Relaxed surfaces of Ta3GaC2 (P63/mmc)

Miller indices refer to the conventional cell with roughly a = 3.1 Å, c = 18.8 Å. A slab's termination, or an adsorbate's site, needn't be the most stable one. Unless it was free, the lattice is the bulk crystal's, which may come from another functional.

A (0001) slab (4 C, 2 Ga and 6 Ta atoms), relaxed in r2SCAN with the first 7 atoms held:
12
Lattice="3.0953 0 0 -1.5476 2.6806 0 0 0 31.6909" pbc="T T F"
C 0 1.787 10.884
Ta 0 0 12.191
C 1.548 0.894 13.498
Ta 0 1.787 14.759
Ga 0 0 16.932
Ta 0 1.787 19.105
C 1.548 0.894 20.366
Ga 0 0 7.412
Ta 1.548 0.894 9.621
Ta 0 0 21.689
C 0 1.787 23.004
Ta 1.548 0.894 24.193

A (0001) slab with H added as an adsorbate (12 C, 6 Ga, 1 H and 18 Ta atoms), relaxed in r2SCAN with the first 27 atoms held:
37
Lattice="0 5.3612 0 -4.6429 2.6806 0 0 0 31.6909" pbc="T T F"
Ga 0 0 6.162
Ga -1.548 2.681 6.162
Ga -3.095 5.361 6.162
Ta -1.548 0.894 8.371
Ta -3.095 3.574 8.371
Ta 0 3.574 8.371
C -3.095 1.787 9.634
C 0 1.787 9.634
C -1.548 4.468 9.634
Ta 0 0 10.941
Ta -1.548 2.681 10.941
Ta -3.095 5.361 10.941
C -1.548 0.894 12.248
C -3.095 3.574 12.248
C 0 3.574 12.248
Ta -3.095 1.787 13.509
Ta 0 1.787 13.509
Ta -1.548 4.468 13.509
Ga 0 0 15.682
Ga -1.548 2.681 15.682
Ga -3.095 5.361 15.682
Ta -3.095 1.787 17.855
Ta 0 1.787 17.855
Ta -1.548 4.468 17.855
C -1.548 0.894 19.116
C -3.095 3.574 19.116
C 0 3.574 19.116
Ta 0 0 20.414
Ta -1.548 2.681 20.448
Ta -3.095 5.361 20.448
C -3.112 1.796 21.746
C 0 1.768 21.746
C -1.531 4.477 21.746
Ta -1.542 0.89 22.956
Ta -3.101 3.571 22.956
Ta 0 3.581 22.956
H 0 0 23.949

A (0001) slab with H added as an adsorbate (12 C, 6 Ga, 1 H and 18 Ta atoms), relaxed in r2SCAN with the first 27 atoms held:
37
Lattice="0 5.3612 0 -4.6429 2.6806 0 0 0 31.6909" pbc="T T F"
Ga 0 0 6.162
Ga -1.548 2.681 6.162
Ga -3.095 5.361 6.162
Ta -1.548 0.894 8.371
Ta -3.095 3.574 8.371
Ta 0 3.574 8.371
C -3.095 1.787 9.634
C 0 1.787 9.634
C -1.548 4.468 9.634
Ta 0 0 10.941
Ta -1.548 2.681 10.941
Ta -3.095 5.361 10.941
C -1.548 0.894 12.248
C -3.095 3.574 12.248
C 0 3.574 12.248
Ta -3.095 1.787 13.509
Ta 0 1.787 13.509
Ta -1.548 4.468 13.509
Ga 0 0 15.682
Ga -1.548 2.681 15.682
Ga -3.095 5.361 15.682
Ta -3.095 1.787 17.855
Ta 0 1.787 17.855
Ta -1.548 4.468 17.855
C -1.548 0.894 19.116
C -3.095 3.574 19.116
C 0 3.574 19.116
Ta -0.008 0.005 20.433
Ta -1.539 2.686 20.433
Ta -3.095 5.351 20.433
C -3.095 1.787 21.704
C 0 1.787 21.763
C -1.547 4.467 21.763
Ta -1.56 0.901 22.964
Ta -3.095 3.559 22.964
Ta -4.629 6.262 22.964
H -3.097 1.788 24.082

A (0001) slab with N added as an adsorbate (12 C, 6 Ga, 1 N and 18 Ta atoms), relaxed in r2SCAN with the first 27 atoms held:
37
Lattice="0 5.3612 0 -4.6429 2.6806 0 0 0 31.6909" pbc="T T F"
Ga 0 0 6.162
Ga -1.548 2.681 6.162
Ga -3.095 5.361 6.162
Ta -1.548 0.894 8.371
Ta -3.095 3.574 8.371
Ta 0 3.574 8.371
C -3.095 1.787 9.634
C 0 1.787 9.634
C -1.548 4.468 9.634
Ta 0 0 10.941
Ta -1.548 2.681 10.941
Ta -3.095 5.361 10.941
C -1.548 0.894 12.248
C -3.095 3.574 12.248
C 0 3.574 12.248
Ta -3.095 1.787 13.509
Ta 0 1.787 13.509
Ta -1.548 4.468 13.509
Ga 0 0 15.682
Ga -1.548 2.681 15.682
Ga -3.095 5.361 15.682
Ta -3.095 1.787 17.855
Ta 0 1.787 17.855
Ta -1.548 4.468 17.855
C -1.548 0.894 19.116
C -3.095 3.574 19.116
C 0 3.574 19.116
Ta 0 0 20.416
Ta -1.548 2.681 20.429
Ta -3.096 5.361 20.429
C -3.121 1.802 21.742
C -0.001 1.758 21.742
C -1.523 4.483 21.742
Ta -1.482 0.856 23
Ta -3.163 3.536 23
Ta -0.001 3.652 23
N 0 0 24.076

A (0001) slab with N added as an adsorbate (12 C, 6 Ga, 1 N and 18 Ta atoms), relaxed in r2SCAN with the first 27 atoms held:
37
Lattice="0 5.3612 0 -4.6429 2.6806 0 0 0 31.6909" pbc="T T F"
Ga 0 0 6.162
Ga -1.548 2.681 6.162
Ga -3.095 5.361 6.162
Ta -1.548 0.894 8.371
Ta -3.095 3.574 8.371
Ta 0 3.574 8.371
C -3.095 1.787 9.634
C 0 1.787 9.634
C -1.548 4.468 9.634
Ta 0 0 10.941
Ta -1.548 2.681 10.941
Ta -3.095 5.361 10.941
C -1.548 0.894 12.248
C -3.095 3.574 12.248
C 0 3.574 12.248
Ta -3.095 1.787 13.509
Ta 0 1.787 13.509
Ta -1.548 4.468 13.509
Ga 0 0 15.682
Ga -1.548 2.681 15.682
Ga -3.095 5.361 15.682
Ta -3.095 1.787 17.855
Ta 0 1.787 17.855
Ta -1.548 4.468 17.855
C -1.548 0.894 19.116
C -3.095 3.574 19.116
C 0 3.574 19.116
Ta -0.018 0.011 20.447
Ta -1.529 2.691 20.447
Ta -3.095 5.34 20.447
C -3.095 1.787 21.649
C 0 1.787 21.757
C -1.548 4.468 21.757
Ta -1.617 0.934 23.011
Ta -3.095 3.494 23.011
Ta -4.573 6.295 23.011
N -3.095 1.787 24.138
